Relaxed structures from a DFT study of an O vacancy near the interface of amorphous SiO2 on amorphous InGaZnO4

They can include metastable forms and reference structures, such as a clean host or a free molecule. Learned potentials proposed many of the starting structures, and made any amorphous part.

A periodic cell (Ga40In40O299Si70Zn40, charge +2), relaxed in HSE06:
489
Lattice="11 11 0 -11 11 0 0 0 26.3236" pbc="T T T"
O -4.112 4.565 0.047
O -4.098 15.558 0.007
Si -1.669 10.079 0.065
Si 9.362 10.09 0.112
O 4.77 10.316 0.054
O -3.357 9.98 0.172
O 7.667 9.966 0.164
O -1.2 11.548 0.347
O 6.714 12.905 0.388
O 1.56 7.501 0.522
O 9.777 11.562 0.464
O -4.238 12.901 0.451
Zn -2.108 13.145 0.546
O 1.574 18.501 0.513
Zn -2.148 2.161 0.588
Zn 0.435 5.822 0.594
O -6.319 14.748 0.58
O 4.643 14.791 0.58
Zn 0.466 16.809 0.59
O 2.191 2.521 0.725
Ga -4.704 11.162 0.724
Ga 6.304 11.158 0.708
O 2.171 13.513 0.715
O -8.823 10.472 0.81
O 2.138 10.458 0.81
In -5.597 5.836 0.93
In 5.409 5.783 0.939
O -1.471 6.072 0.991
O -1.44 17.05 0.998
O -4.358 7.5 1.124
O 6.675 7.433 1.152
O -0.992 9.058 1.155
O -0.98 20.043 1.186
In -2.384 7.628 1.863
Ga 0.927 8.736 1.904
In -2.347 18.592 1.897
Ga 0.932 19.716 1.921
Zn 2.996 3.888 1.988
Zn 3.009 14.886 1.967
O -1.917 14.22 2.139
O -1.941 3.234 2.178
O 1.049 4.744 2.195
In -9.091 12.016 2.189
In 1.904 12.018 2.185
O 1.065 15.743 2.199
O -4.957 10.783 2.481
O 6.061 10.791 2.47
O 4.316 5.405 2.685
Zn -6.392 9.393 2.731
Zn 4.607 9.402 2.704
O 4.322 16.432 2.682
O -8.287 8.471 2.846
O 2.715 8.476 2.836
Ga -0.305 3.614 2.865
Ga -0.299 14.617 2.856
O -0.026 7.5 3.084
O -10.253 10.263 3.113
O 0.741 10.269 3.114
O -0.035 18.488 3.1
O -4.994 13.84 3.205
O 5.996 13.851 3.19
O 0.456 2.018 3.32
O 3.509 10.946 3.342
O 0.455 13.021 3.32
O -7.492 10.944 3.358
O -7.869 13.542 3.44
Zn -3.135 13.477 3.386
O 3.134 13.539 3.424
Zn 7.854 13.492 3.443
Zn 3.656 7.001 3.742
O -2.838 8.559 3.656
O 8.164 8.554 3.662
Zn 7.408 10.305 3.844
Ga -5.449 15.508 3.807
Ga 5.542 15.519 3.799
Zn 3.659 18.002 3.761
O -3.993 5.619 3.933
Zn 0.798 5.919 3.893
Zn -3.593 10.309 3.853
O -3.985 16.611 3.92
Zn 0.798 16.908 3.901
In -5.969 12.209 4.014
In 5.029 12.213 3.996
Ga 2.233 9.86 4.145
O 5.136 8.226 4.249
Ga -8.769 9.86 4.157
O 8.546 11.849 4.23
O -2.455 11.86 4.222
O -5.864 8.228 4.276
O -0.643 4.528 4.503
O -0.655 15.525 4.493
In -0.375 0.624 4.638
In -0.374 11.633 4.642
Zn 6.83 7.397 4.837
In -1.047 8.18 4.763
In -1.054 19.173 4.786
O 2.413 6.145 4.941
Zn -4.162 7.404 4.851
O 2.405 17.153 4.948
Ga 2.537 13.216 5.144
Ga -8.461 13.203 5.157
O -4.829 10.91 5.276
O 6.16 10.908 5.261
In -2.592 4.941 5.361
O -9.283 11.565 5.393
O 1.725 11.571 5.384
In -2.593 15.942 5.368
O -6.244 15.589 5.463
O 4.742 15.588 5.458
O -3.729 14.193 5.638
O 7.278 14.178 5.609
O -8.394 9.021 5.713
O 2.607 9.026 5.703
O -0.473 9.859 5.716
O -0.472 20.855 5.725
O -2.401 6.954 5.828
O -2.421 17.957 5.837
Zn 5.048 9.323 5.943
O -6.768 12.876 5.895
O 4.239 12.896 5.885
Zn -5.941 9.323 5.972
O 0.182 7.031 6.094
O 0.173 18.022 6.112
O 1.844 14.563 6.234
O -0.918 1.869 6.296
O 1.859 3.554 6.272
Zn -0.148 3.66 6.323
Ga 3.146 4.987 6.287
In -3.102 12.266 6.344
In 7.9 12.253 6.339
O -0.921 12.867 6.304
Zn -0.147 14.656 6.325
Ga 3.127 15.974 6.289
Ga 1.886 7.532 6.502
Ga 1.883 18.523 6.507
Ga 5.623 14.521 6.726
Ga -5.359 14.546 6.753
O -4.776 7.954 6.963
O 6.195 7.951 6.953
In -9.032 10.485 7.239
In 1.955 10.497 7.229
O -1.578 4.79 7.293
O -1.573 15.792 7.298
O 2.989 6.395 7.448
Ga -1.026 6.648 7.471
O 4.232 10.164 7.527
O -2.86 10.541 7.472
O 8.141 10.526 7.46
O 2.979 17.378 7.452
Ga -1.017 17.639 7.501
Zn -0.998 9.85 7.583
O -6.757 10.151 7.557
Ga -6.516 11.972 7.613
Ga 4.475 11.987 7.6
O 6.102 12.839 7.608
O -4.903 12.851 7.621
Zn -0.992 20.846 7.597
O -4.467 4.899 7.707
O -4.451 15.929 7.732
Ga 7.503 8.849 7.86
Ga -3.492 8.864 7.894
O -7.028 14.901 7.881
O 3.955 14.881 7.894
O 1.582 8.636 8.182
O -8.273 12.245 8.168
O 2.725 12.25 8.169
O 1.574 19.627 8.185
Zn -0.664 1.663 8.311
O -1.801 8.145 8.253
Zn -0.671 12.665 8.331
O -1.81 19.14 8.262
Ga 2.361 3.013 8.382
Zn -5.337 6.631 8.373
Zn 5.667 6.644 8.4
O -10.709 10.991 8.449
O 0.284 10.99 8.445
O -2.543 13.241 8.458
O 8.456 13.224 8.452
Ga 2.371 14.005 8.467
Ga -3.076 4.018 8.588
Ga -3.054 15.04 8.606
O 0.533 3.261 8.727
O 0.542 14.257 8.736
O 0.324 6.179 8.763
O 0.327 17.18 8.789
In 2.253 6.97 9.382
Ga -4.221 12.503 9.403
Ga 6.786 12.463 9.396
In 2.265 17.963 9.39
O -6.67 7.637 9.499
O 4.321 7.642 9.543
Ga -0.284 4.692 9.604
O -4.177 9.122 9.602
O 6.793 9.098 9.563
In 4.703 9.627 9.611
Ga -0.242 15.684 9.641
In -6.273 9.616 9.682
O -5.995 11.707 9.693
O 5.009 11.698 9.68
Zn -6.195 15.094 9.792
Zn 4.807 15.101 9.783
O -2.107 4.857 9.933
Zn 0.884 9.64 9.95
O -4.404 14.312 9.958
O 6.583 14.276 9.95
O -2.074 15.876 9.953
Zn 0.893 20.622 9.95
O -7.897 13.994 10.184
O 3.115 13.99 10.257
O -4.745 6.117 10.429
O 3.463 16.554 10.549
O -4.739 17.14 10.473
O 3.452 5.559 10.55
O -8.164 10.106 10.741
O 2.832 10.089 10.717
In 8.297 9.639 10.847
O 10.256 10.278 10.828
O -3.366 11.748 10.845
O 7.671 11.701 10.828
In -2.688 9.735 10.877
O -0.715 10.328 10.867
In -7.848 12.104 10.934
In 3.177 12.085 10.994
O 1.329 7.969 11.091
O 1.361 18.994 11.09
Ga -3.116 5.815 11.214
Ga -3.094 16.829 11.229
Zn 2.252 4.252 11.336
O 0.441 4.961 11.289
Ga -6.254 6.731 11.302
Ga 4.733 6.724 11.326
O 0.526 15.956 11.301
O -1.23 2.482 11.491
O -1.218 13.47 11.474
Zn 2.357 15.266 11.498
O -2.053 7.229 11.678
O -2.051 18.276 11.669
Ga -0.458 0.833 11.783
In -3.249 13.673 11.816
In 7.74 13.666 11.774
O 1.255 1.487 11.914
Ga -0.404 11.859 11.876
O 1.309 12.518 12.008
O -6.294 8.476 12.065
O 4.661 8.425 12.196
In 0.053 6.869 12.33
In 0.11 17.884 12.321
O 5.799 13.349 12.438
O -5.255 13.531 12.427
Zn -0.415 3.803 12.647
O -3.457 4.61 12.575
In 2.614 8.85 12.648
Zn -0.37 14.791 12.617
O -3.401 15.641 12.607
In -8.343 8.915 12.696
O -3.452 9.51 12.798
O 7.473 9.5 12.764
O 4.493 5.613 13.076
O 3.648 12.006 13.063
O -7.399 12.147 13.066
O 4.525 16.674 13.05
O 2.324 4.036 13.246
O 2.127 6.751 13.376
O 9.914 11.023 13.393
O 2.422 15.139 13.439
O 2.167 17.85 13.366
Zn -2.541 7.899 13.497
Ga -5.271 9.213 13.49
O -1.034 11.003 13.452
Zn -2.51 18.938 13.497
Ga 5.717 9.182 13.591
Zn 7.889 11.218 13.626
Si 5.109 12.473 13.629
Si -5.891 12.562 13.578
O -0.703 16.453 13.633
O -0.785 5.442 13.674
O -0.645 8.335 13.718
O -5.081 11.157 13.689
Zn -3.083 11.199 13.747
O -0.61 19.378 13.678
Si 3.002 5.449 13.77
O 1.388 9.994 13.828
O -9.644 10.146 13.793
In 1.886 1.998 13.874
In -5.044 15.242 13.909
In 5.905 15.2 13.872
Si 3.078 16.6 13.869
O 5.924 11.094 14.008
In 1.96 13.017 13.985
O -2.735 13.075 14.018
O 8.264 13.074 14.012
Si -0.188 20.864 14.137
O -0.07 2.638 14.239
Si -0.168 9.807 14.184
O -0.084 13.652 14.171
O -4.396 7.724 14.298
O 6.683 7.799 14.454
O -6.932 9.297 14.504
O 4.134 9.185 14.704
O -5.965 13.575 14.817
O 4.947 13.58 14.767
Si -1.522 2.511 14.995
Si -1.486 13.511 14.98
Si -1.31 5.442 15.2
Si -1.2 16.415 15.162
O -2.316 17.598 15.33
O 3.166 5.121 15.354
O -2.435 6.611 15.398
O -4.719 5.297 15.507
O -1.864 14.994 15.531
O -4.673 16.339 15.55
O 3.356 16.619 15.458
O -1.907 3.983 15.556
Si -4.086 6.733 15.56
Si -3.931 17.713 15.605
O -0.64 9.971 15.747
O -0.687 21 15.697
O 2.131 12.658 15.924
Si -6.955 9.846 16.031
O 2.468 2.498 16.08
O 0.033 16.71 16.14
O -1.289 1.518 16.244
O -0.071 5.737 16.177
O -1.246 12.511 16.223
Si 4 9.357 16.27
O -5.62 10.704 16.29
O -8.208 10.873 16.311
Si 3.011 4.06 16.541
O -3.113 10.783 16.472
O 7.923 10.735 16.707
Si -1.501 10.981 16.666
Si 9.542 10.985 16.703
O 2.864 10.283 16.848
O -4.504 7.512 16.909
O 5.565 9.889 16.996
Si 3.534 16.149 16.995
O 6.903 7.43 17.064
O 4.256 7.96 17.106
O -6.916 8.654 17.113
O 4.32 14.759 17.099
Si 2.444 11.839 17.227
Si -8.39 12.218 17.188
O 6.086 12.662 17.223
Si -4.47 11.245 17.26
O -6.58 14.87 17.284
O -4.619 12.858 17.419
O 1.869 4.584 17.55
Si 6.591 11.177 17.496
Si 0.51 5.471 17.64
O 2.054 15.965 17.635
Si 0.542 16.528 17.646
Si 5.729 8.259 17.712
Si -5.854 7.622 17.796
Si 4.853 13.512 17.93
O 4.363 17.222 17.877
O -9.708 12.179 18.08
O 3.693 12.409 18.09
O -7.114 12.513 18.118
Si -5.904 13.614 18.054
O 0.84 6.935 18.235
O -1.147 10.736 18.213
O 10.094 10.777 18.193
O 1.214 11.801 18.252
O 0.516 18.008 18.309
O -0.435 15.535 18.471
O -0.553 4.671 18.565
O -4.579 10.614 18.74
Si 0.035 0.797 19.027
O 6.646 10.947 19.087
Si -0.141 11.656 19.09
O -5.315 8.148 19.237
O -0.859 2.112 19.304
O 6.035 8.446 19.261
O -0.915 13.055 19.301
O 5.352 14.044 19.38
O -5.485 14.143 19.514
O 2.776 8.205 19.585
O 2.562 19.143 19.605
Si 1.381 7.38 19.676
Si 1.125 18.405 19.738
Si -0.693 3.637 19.801
Si -0.648 14.572 19.751
Si -5.17 9.641 19.884
Si 6.012 9.86 20.105
O 0.323 8.337 20.436
O -6.691 9.976 20.351
O 4.45 10.076 20.434
O -10.47 11.08 20.37
O 3.149 15.022 20.442
O 3.161 3.836 20.463
O 1.66 6.047 20.521
O 0.189 10.973 20.503
O 0.148 19.445 20.505
O 0.686 14.529 20.646
O 1.347 17.049 20.575
O 0.645 3.641 20.682
O -1.94 4.075 20.739
Si 4.729 14.82 20.651
Si -6.254 14.859 20.732
O -1.865 15.118 20.686
O 5.311 16.323 20.837
O 5.162 5.423 20.862
Si -7.679 8.814 20.878
Si 3.421 8.916 20.898
Si 1.872 4.566 21.089
Si 1.791 15.59 21.085
O -4.286 9.773 21.215
Si 0.645 9.668 21.32
Si 0.64 20.77 21.313
O 6.837 9.85 21.45
O -6.934 7.624 21.691
O 2.227 9.65 21.684
O 4.149 7.761 21.772
O -8.825 9.524 21.775
Si -5.974 6.372 22.037
O 5.005 13.965 21.992
Si 5.042 6.456 22.104
O -5.961 14.062 22.093
Si -2.191 3.925 22.328
Si -2.12 15.013 22.278
O -4.524 6.939 22.411
O 6.539 6.947 22.404
O 7.558 13.954 22.582
O -3.401 14.094 22.579
O -0.247 20.988 22.621
O 1.993 4.729 22.681
O -0.112 9.649 22.72
Si -4.186 10.363 22.738
O 1.92 15.723 22.681
O -2.095 7.967 22.831
O -4.817 11.851 22.841
O -2.091 19.131 22.879
O -0.826 3.421 23.02
Si 6.767 10.409 22.984
O -2.589 10.553 22.994
O 6.022 11.835 23.046
Si -4.808 13.441 23.031
Si 6.099 13.438 23.048
O -0.785 14.463 22.991
O -2.364 16.479 22.975
O -2.507 5.358 23.064
Si -3.166 6.846 23.23
Si -3.09 17.918 23.223
O 8.322 10.68 23.349
O 4.369 16.54 23.285
O 4.405 5.628 23.363
Si -1.54 9.398 23.38
Si 9.467 9.551 23.459
O -4.839 9.381 23.814
Si 2.958 5.087 23.911
O 6.069 9.336 23.925
Si 2.924 16.067 23.883
O 5.762 13.983 24.532
Si -0.416 3.467 24.592
O -5.163 13.848 24.556
Si -0.4 14.467 24.567
O 2.378 6.363 24.733
O 2.391 17.367 24.706
O 0.763 2.395 24.835
O 3.004 3.724 24.796
O -3.446 6.911 24.832
O 0.75 13.365 24.818
O 2.97 14.71 24.781
O -3.38 17.917 24.826
O -1.327 9.379 24.97
O -1.159 20.451 25.017
O -8.154 9.108 25.068
O 2.858 9.091 25.087
O -7.995 11.949 25.102
O 3.005 11.933 25.115
O -0.105 4.961 25.174
O -0.076 15.947 25.182
O -1.849 3.195 25.337
O -1.845 14.201 25.297
Si 2.276 2.394 25.431
Si 2.258 13.376 25.423
In -4.81 8.476 25.615
In -2.302 5.277 25.652
Si 2.767 7.587 25.724
In 6.207 8.417 25.692
In -2.274 16.274 25.653
Si 2.766 18.597 25.696
Si -7.815 10.504 25.873
Si 3.177 10.49 25.893
Si -5.01 14.209 26.121
Si 5.947 14.245 26.116
O -6.681 7.302 26.172
O 4.312 7.274 26.222
O -6.206 10.329 26.311

A periodic cell (Ga40In40O299Si70Zn40, charge +1, net moment 1 μB), relaxed in HSE06:
489
Lattice="11 11 0 -11 11 0 0 0 26.3236" pbc="T T T"
O -4.124 4.564 0.03
O 4.777 10.32 0.012
O -4.107 15.566 0.005
O 7.656 9.97 0.145
Si -1.667 10.083 0.067
Si 9.35 10.097 0.091
O -3.355 9.981 0.174
O -1.207 11.554 0.357
O 6.711 12.906 0.408
O 1.558 7.502 0.523
O 9.765 11.564 0.463
O -4.244 12.907 0.454
O 1.568 18.506 0.52
Zn -2.16 2.162 0.606
Zn 0.434 5.82 0.595
Zn -2.115 13.152 0.565
O -6.326 14.756 0.586
O 4.641 14.788 0.587
Zn 0.453 16.814 0.593
O 2.186 2.52 0.729
Ga -4.702 11.165 0.726
Ga 6.298 11.155 0.703
O 2.17 13.51 0.722
O -8.823 10.476 0.814
O 2.156 10.46 0.816
In -5.6 5.832 0.931
In 5.399 5.801 0.925
O -1.472 6.068 0.995
O -1.454 17.057 0.996
O -4.355 7.494 1.128
O 6.658 7.457 1.119
O -0.99 9.058 1.155
O -0.987 20.043 1.159
In -2.38 7.628 1.866
Ga 0.934 8.731 1.913
In -2.369 18.609 1.872
Ga 0.929 19.719 1.92
Zn 2.996 3.89 1.99
Zn 3.006 14.884 1.975
O -1.947 3.239 2.192
O 1.048 4.744 2.197
In -9.089 12.019 2.195
In 1.91 12.015 2.194
O -1.926 14.223 2.158
O 1.06 15.742 2.197
O -4.953 10.78 2.482
O 6.056 10.78 2.463
O 4.319 5.413 2.68
Zn -6.389 9.392 2.736
Zn 4.613 9.395 2.722
O 4.323 16.431 2.685
O -8.282 8.473 2.847
O 2.72 8.473 2.844
Ga -0.308 3.616 2.871
Ga -0.299 14.614 2.862
O -0.025 7.498 3.088
O -10.253 10.262 3.113
O 0.747 10.263 3.119
O -0.028 18.492 3.095
O -4.999 13.838 3.202
O 5.991 13.848 3.193
O 0.45 2.016 3.318
O 0.448 13.011 3.313
O -7.49 10.945 3.361
O 3.513 10.943 3.353
O -7.873 13.542 3.443
Zn -3.137 13.486 3.421
O 3.129 13.537 3.434
Zn 7.853 13.504 3.469
O 8.163 8.555 3.648
O -2.835 8.558 3.658
Zn 3.659 6.999 3.754
Zn 7.41 10.306 3.841
Ga -5.449 15.509 3.799
Ga 5.545 15.517 3.802
Zn 3.659 18.002 3.764
O -3.99 5.617 3.938
Zn 0.799 5.918 3.903
Zn -3.588 10.308 3.856
O -3.985 16.61 3.917
Zn 0.799 16.909 3.902
In -5.964 12.205 4.019
In 5.034 12.209 4.007
Ga -8.768 9.859 4.159
Ga 2.237 9.859 4.158
O 8.547 11.848 4.234
O -2.449 11.854 4.231
O -5.862 8.225 4.279
O 5.139 8.22 4.265
O -0.641 4.53 4.507
O -0.646 15.524 4.497
In -0.373 0.624 4.641
In -0.367 11.63 4.65
Zn 6.836 7.397 4.842
In -1.045 8.181 4.77
In -1.055 19.172 4.777
O 2.416 6.137 4.944
Zn -4.159 7.402 4.856
O 2.408 17.148 4.947
Ga -8.455 13.2 5.163
Ga 2.55 13.209 5.162
O -4.826 10.902 5.277
O 6.165 10.899 5.26
In -2.591 4.944 5.376
O -9.28 11.562 5.394
O 1.731 11.565 5.392
In -2.588 15.942 5.365
O -6.24 15.583 5.457
O 4.748 15.585 5.461
O -3.716 14.183 5.62
O 7.289 14.173 5.598
O -8.396 9.017 5.713
O 2.613 9.021 5.713
O -0.472 9.857 5.725
O -0.481 20.853 5.72
O -2.399 6.958 5.831
O -2.419 17.956 5.824
O -6.762 12.871 5.898
O 4.251 12.89 5.897
Zn -5.936 9.32 5.976
Zn 5.057 9.322 5.965
O 0.187 7.03 6.097
O 0.174 18.022 6.106
O 1.854 14.562 6.243
O -0.91 1.868 6.298
O 1.865 3.552 6.276
Zn -0.142 3.66 6.328
Ga 3.152 4.986 6.29
In 7.91 12.252 6.347
O -0.909 12.868 6.307
Zn -0.138 14.659 6.334
Ga 3.134 15.975 6.291
In -3.085 12.262 6.352
Ga 1.888 7.533 6.52
Ga 1.88 18.523 6.513
Ga -5.353 14.539 6.747
Ga 5.628 14.519 6.734
O -4.769 7.951 6.964
O 6.213 7.955 6.964
In -9.023 10.482 7.243
In 1.976 10.495 7.247
O -1.562 4.792 7.294
O -1.568 15.793 7.29
O 2.988 6.387 7.456
Ga -1.012 6.646 7.482
O 4.238 10.159 7.546
O -2.844 10.537 7.476
O 8.144 10.529 7.472
O 2.979 17.377 7.452
Ga -1.01 17.636 7.501
Zn -0.975 9.845 7.604
O -6.755 10.147 7.557
Ga -6.507 11.969 7.623
Ga 4.491 11.981 7.633
O -4.891 12.846 7.613
O 6.119 12.841 7.604
Zn -0.989 20.842 7.598
O -4.443 4.902 7.693
O -4.438 15.922 7.715
Ga -3.482 8.861 7.892
Ga 7.507 8.856 7.89
O -7.016 14.897 7.879
O 3.971 14.886 7.901
O 1.585 8.633 8.191
O -8.268 12.246 8.167
O 2.732 12.26 8.166
O 1.577 19.623 8.185
Zn -0.653 1.662 8.318
O -1.793 8.142 8.257
Zn -0.656 12.662 8.336
O -1.803 19.135 8.257
Ga 2.371 3.015 8.385
Zn -5.319 6.624 8.384
Zn 5.678 6.64 8.397
O -10.702 10.988 8.444
O 0.302 10.991 8.457
O -2.532 13.238 8.454
O 8.47 13.225 8.453
Ga 2.38 14.013 8.466
Ga -3.07 4.017 8.602
Ga -3.047 15.037 8.605
O 0.542 3.262 8.729
O 0.548 14.262 8.732
O 0.338 6.183 8.771
O 0.337 17.176 8.786
In 2.267 6.981 9.4
Ga -4.208 12.494 9.399
Ga 6.802 12.464 9.399
In 2.273 17.961 9.396
O -6.661 7.629 9.499
O 4.335 7.64 9.527
Ga -0.271 4.695 9.608
O -4.17 9.118 9.598
O 6.807 9.102 9.594
Ga -0.235 15.685 9.646
In -6.265 9.609 9.688
In 4.714 9.627 9.662
O -5.986 11.704 9.681
O 5.021 11.709 9.668
Zn -6.186 15.095 9.798
Zn 4.813 15.086 9.81
O -2.095 4.875 9.927
O -4.397 14.304 9.947
O 6.599 14.282 9.944
O -2.068 15.884 9.943
Zn 0.929 9.649 10.001
Zn 0.889 20.621 9.957
O -7.889 13.994 10.184
O 3.113 13.995 10.257
O -4.735 6.114 10.438
O 3.466 5.555 10.549
O -4.73 17.127 10.46
O 3.467 16.552 10.56
O -8.156 10.104 10.732
O 2.852 10.103 10.73
O 10.254 10.291 10.821
O -3.359 11.737 10.843
O 7.665 11.701 10.839
In 8.297 9.641 10.906
In -2.674 9.715 10.876
O -0.708 10.329 10.859
In -7.852 12.102 10.931
In 3.157 12.095 11.006
O 1.381 7.979 11.127
O 1.366 18.993 11.09
Ga -3.102 5.812 11.223
Ga -3.085 16.834 11.228
Zn 2.264 4.254 11.342
O 0.453 4.969 11.29
Ga -6.247 6.723 11.314
Ga 4.747 6.725 11.318
O 0.53 15.958 11.305
O -1.242 2.492 11.483
O -1.229 13.48 11.458
Zn 2.36 15.262 11.515
O -2.048 7.242 11.672
O -2.04 18.27 11.685
Ga -0.466 0.844 11.784
In 7.727 13.643 11.807
In -3.256 13.672 11.812
O 1.251 1.494 11.899
Ga -0.413 11.869 11.862
O 1.288 12.546 12.001
O -6.289 8.477 12.063
O 4.698 8.423 12.159
In 0.074 6.888 12.329
In 0.116 17.885 12.331
O 5.746 13.428 12.402
O -5.264 13.53 12.413
Zn -0.435 3.822 12.636
O -3.433 4.609 12.585
Zn -0.383 14.796 12.614
O -3.399 15.637 12.594
In -8.337 8.912 12.697
In 2.679 8.83 12.79
O -3.455 9.508 12.79
O 7.524 9.463 12.823
O 4.496 5.612 13.077
O -7.404 12.145 13.058
O 3.62 12.073 13.069
O 4.536 16.681 13.061
O 2.336 4.033 13.249
O 2.13 6.745 13.405
O -1.06 11.015 13.432
O 9.926 11.028 13.392
O 2.178 17.853 13.37
Zn -2.533 7.905 13.499
Ga -5.268 9.215 13.491
O 2.428 15.144 13.451
Ga 5.721 9.16 13.614
Si 5.108 12.498 13.592
Si -5.897 12.564 13.569
O -0.707 16.455 13.641
Zn -2.495 18.897 13.552
O -0.788 5.468 13.665
O -0.639 8.351 13.706
O -5.086 11.159 13.68
Zn -3.09 11.209 13.719
Zn 7.895 11.178 13.73
O -0.584 19.381 13.682
Si 3.013 5.443 13.782
O 1.365 10.05 13.793
O -9.627 10.162 13.773
O 5.915 11.097 13.811
In 1.877 1.997 13.865
In -5.036 15.242 13.908
In 5.922 15.206 13.892
Si 3.087 16.602 13.878
In 1.928 13.007 14.005
O -2.758 13.086 14.018
O 8.268 13.058 14.015
Si -0.169 20.871 14.133
O -0.072 2.662 14.215
Si -0.179 9.83 14.167
O -0.11 13.653 14.161
O -4.385 7.741 14.31
O 6.672 7.777 14.482
O -6.925 9.293 14.508
O 4.089 9.129 14.641
O 5.043 13.549 14.79
O -5.971 13.574 14.808
Si -1.515 2.517 14.989
Si -1.506 13.519 14.98
Si -1.312 5.448 15.191
Si -1.207 16.421 15.172
O -2.318 17.605 15.338
O 3.172 5.111 15.364
O -2.425 6.626 15.408
O -1.922 3.992 15.528
O -4.712 5.318 15.516
O -1.875 15 15.536
O -4.655 16.312 15.546
O 3.369 16.622 15.466
Si -4.076 6.751 15.573
O -0.661 9.982 15.724
Si -3.945 17.71 15.655
O -0.64 21.017 15.694
O 2.115 12.721 15.949
Si -6.949 9.846 16.034
O 2.457 2.49 16.078
O 0.037 16.698 16.142
O -1.226 1.538 16.234
O -0.069 5.708 16.171
Si 4.124 9.479 16.24
O -1.262 12.518 16.218
O -5.611 10.701 16.292
O -8.206 10.868 16.305
Si 3.004 4.049 16.546
O 5.433 10.401 16.485
O -3.105 10.777 16.519
O 7.928 10.792 16.542
Si -1.491 10.988 16.671
Si 9.532 11 16.668
O 2.828 10.284 16.752
O -4.498 7.526 16.924
Si 3.553 16.142 17.003
O 6.876 7.34 17.127
O 4.363 8.143 17.136
O -6.913 8.662 17.122
O 4.366 14.775 17.11
Si 2.503 11.828 17.197
Si -8.409 12.208 17.184
Si -4.471 11.242 17.275
Si 6.54 11.197 17.319
O 6.268 12.793 17.335
O -6.59 14.852 17.29
O -4.632 12.854 17.43
O 1.863 4.574 17.556
Si 0.495 5.448 17.642
O 2.068 15.955 17.635
Si 0.558 16.523 17.645
Si -5.854 7.627 17.807
Si 4.935 13.526 17.932
O 4.362 17.232 17.887
Si 5.516 7.402 18.032
O 3.79 12.395 18.014
O -9.735 12.163 18.061
O -7.137 12.499 18.121
Si -5.924 13.598 18.065
O 0.791 6.914 18.242
O -1.074 10.741 18.197
O 10.047 10.775 18.172
O 1.303 11.824 18.281
O 0.542 18.008 18.298
O -0.422 15.547 18.486
O -0.564 4.64 18.564
O -4.596 10.621 18.759
O 6.594 10.719 18.862
Si 0 0.782 19.004
Si -0.071 11.667 19.075
O -0.889 2.094 19.301
O -5.32 8.151 19.252
O -0.874 13.055 19.278
O 6 8.211 19.368
O 5.337 14.067 19.415
O -5.513 14.115 19.531
O 2.755 8.123 19.585
O 2.568 19.138 19.62
Si 1.336 7.356 19.681
Si 1.124 18.407 19.735
Si -0.711 3.613 19.803
Si -0.64 14.568 19.752
Si -5.178 9.643 19.899
Si 5.996 9.717 19.968
O 4.443 10.007 20.343
O -10.483 11.073 20.343
O 0.3 8.347 20.427
O -6.697 9.981 20.372
O 3.136 3.844 20.464
O 1.563 6.02 20.541
O 0.21 10.987 20.503
O 3.132 15.052 20.457
O 0.14 19.447 20.49
O 1.322 17.06 20.592
O 0.625 3.596 20.692
O -1.951 4.067 20.745
O 0.674 14.538 20.676
Si -6.28 14.843 20.742
Si 4.71 14.839 20.67
O -1.875 15.089 20.679
O 5.159 5.396 20.881
Si -7.688 8.819 20.894
Si 3.422 8.878 20.86
O 5.298 16.342 20.861
Si 1.835 4.547 21.097
Si 1.775 15.605 21.103
O -4.29 9.772 21.227
Si 0.655 9.672 21.306
O 6.809 9.876 21.338
Si 0.626 20.774 21.297
O -6.943 7.639 21.724
O 2.237 9.631 21.653
O 4.117 7.733 21.784
O -8.842 9.534 21.775
O 4.97 13.997 22.023
Si -5.981 6.387 22.061
Si 5.03 6.446 22.105
O -5.999 14.036 22.103
Si -2.209 3.92 22.332
Si -2.135 15.007 22.271
O 6.527 6.931 22.404
O -4.529 6.953 22.433
O 7.534 13.961 22.591
O -3.431 14.111 22.578
O -0.261 20.995 22.603
O 1.977 4.71 22.688
O -0.102 9.655 22.712
Si -4.182 10.365 22.747
O 1.91 15.74 22.699
O -2.088 7.97 22.838
Si 6.739 10.398 22.877
O -4.814 11.852 22.857
O -2.097 19.127 22.857
O -0.847 3.413 23.03
O -2.583 10.555 22.994
O 5.996 11.827 22.994
Si -4.828 13.442 23.036
Si 6.075 13.426 23.043
O -0.809 14.449 23
O -2.362 16.479 22.961
O -2.513 5.36 23.064
Si -3.161 6.851 23.237
Si -3.095 17.917 23.206
O 8.292 10.677 23.268
O 4.366 16.555 23.314
O 4.395 5.617 23.371
Si -1.527 9.404 23.377
Si 9.439 9.561 23.422
O 6.07 9.324 23.849
O -4.833 9.387 23.828
Si 2.944 5.085 23.911
Si 2.918 16.074 23.898
O 5.748 13.939 24.544
Si -0.426 3.461 24.598
O -5.178 13.85 24.563
Si -0.416 14.468 24.572
O 2.359 6.366 24.725
O 2.382 17.37 24.725
O 0.755 2.391 24.839
O 2.992 3.728 24.808
O -3.434 6.917 24.84
O 0.74 13.373 24.827
O 2.962 14.715 24.792
O -3.378 17.923 24.812
O -1.316 9.393 24.968
O -1.191 20.479 24.984
O -8.155 9.111 25.075
O 2.84 9.097 25.08
O 2.99 11.937 25.11
O -7.999 11.952 25.105
O -0.111 4.957 25.177
O -0.09 15.951 25.18
O -1.854 14.204 25.312
Si 2.267 2.395 25.436
O -1.854 3.192 25.353
Si 2.249 13.38 25.428
In 6.195 8.437 25.639
In -4.804 8.475 25.622
In -2.284 16.282 25.646
In -2.306 5.274 25.657
Si 2.755 7.591 25.712
Si 2.764 18.602 25.707
Si -7.815 10.508 25.877
Si 3.174 10.494 25.883
Si -5.018 14.215 26.126
Si 5.939 14.235 26.118
O -6.683 7.306 26.183
O 4.304 7.281 26.196
O -6.207 10.335 26.314
